Relaxed structures: TiNBr on GaS

In the stack, the two sheets are strained by up to about 3% to share a cell.

The stack (Br20Ga24N20S24Ti20), relaxed in r2SCAN+rVV10:
108
Lattice="10.5236 0 0 -0.2869 12.5684 0 0 0 27.5598" pbc="T T F"
S 3.452 2.085 7
S 6.962 2.085 7
S 10.468 2.085 7
S 1.628 5.227 6.999
S 5.135 5.227 6.999
S 8.642 5.227 7
S 3.309 8.369 7.001
S 6.819 8.369 7
S 10.324 8.369 6.999
S 1.485 11.51 7
S 4.992 11.512 6.999
S 8.498 11.511 7
Ga 0.008 0.011 8.079
Ga 3.516 0.013 8.081
Ga 7.021 0.013 8.081
Ga 1.688 3.155 8.08
Ga 5.199 3.153 8.079
Ga 8.705 3.155 8.082
Ga -0.135 6.295 8.079
Ga 3.372 6.296 8.081
Ga 6.878 6.298 8.081
Ga 1.544 9.438 8.08
Ga 5.056 9.438 8.079
Ga 8.562 9.439 8.083
Ga 0.008 0.01 10.516
Ga 3.518 0.014 10.516
Ga 7.019 0.01 10.521
Ga 1.687 3.154 10.514
Ga 5.202 3.151 10.517
Ga 8.705 3.155 10.522
Ga -0.133 6.296 10.517
Ga 3.373 6.294 10.517
Ga 6.875 6.295 10.519
Ga 1.541 9.434 10.514
Ga 5.06 9.437 10.515
Ga 8.563 9.439 10.523
S 3.449 2.087 11.594
S 6.962 2.082 11.604
S 10.472 2.087 11.592
S 1.628 5.227 11.596
S 5.133 5.221 11.597
S 8.643 5.23 11.599
S 3.311 8.366 11.584
S 6.816 8.369 11.602
S 10.326 8.369 11.603
S 1.488 11.51 11.583
S 4.985 11.51 11.599
S 8.5 11.512 11.604
Br 4.495 1.423 15.078
Br 9.747 1.423 15.083
Br 2.332 3.937 15.075
Br 7.589 3.941 15.076
Br 0.166 6.453 15.073
Br 5.428 6.46 15.079
Br 3.265 8.975 15.087
Br 8.529 8.969 15.076
Br 1.099 11.482 15.09
Br 6.371 11.481 15.079
Ti 0.309 0.168 17.076
Ti 5.57 0.169 17.073
Ti 3.41 2.683 17.072
Ti 8.672 2.682 17.073
Ti 1.247 5.197 17.071
Ti 6.51 5.196 17.072
Ti 4.347 7.711 17.074
Ti 9.608 7.711 17.071
Ti 2.187 10.224 17.077
Ti 7.448 10.224 17.072
N 1.86 1.426 17.456
N 7.121 1.426 17.456
N 4.959 3.94 17.455
N 10.221 3.94 17.455
N 2.796 6.454 17.455
N 8.058 6.454 17.455
N 0.635 8.967 17.455
N 5.897 8.968 17.455
N 3.736 11.482 17.456
N 8.997 11.481 17.456
N 4.491 1.426 18.183
N 9.752 1.428 18.184
N 2.328 3.94 18.182
N 7.589 3.941 18.182
N 0.166 6.454 18.181
N 5.428 6.454 18.183
N 3.267 8.967 18.185
N 8.529 8.967 18.182
N 1.104 11.481 18.186
N 6.367 11.48 18.183
Ti 2.94 0.169 18.567
Ti 8.201 0.168 18.567
Ti 0.779 2.683 18.567
Ti 6.041 2.682 18.567
Ti 3.878 5.195 18.566
Ti 9.14 5.196 18.566
Ti 1.715 7.709 18.566
Ti 6.978 7.709 18.566
Ti 4.818 10.224 18.566
Ti 10.079 10.223 18.567
Br 1.86 1.427 20.56
Br 7.121 1.427 20.56
Br 4.96 3.941 20.559
Br 10.222 3.941 20.559
Br 2.797 6.453 20.558
Br 8.059 6.453 20.558
Br 0.635 8.967 20.559
Br 5.897 8.967 20.558
Br 3.735 11.481 20.558
Br 8.997 11.481 20.558
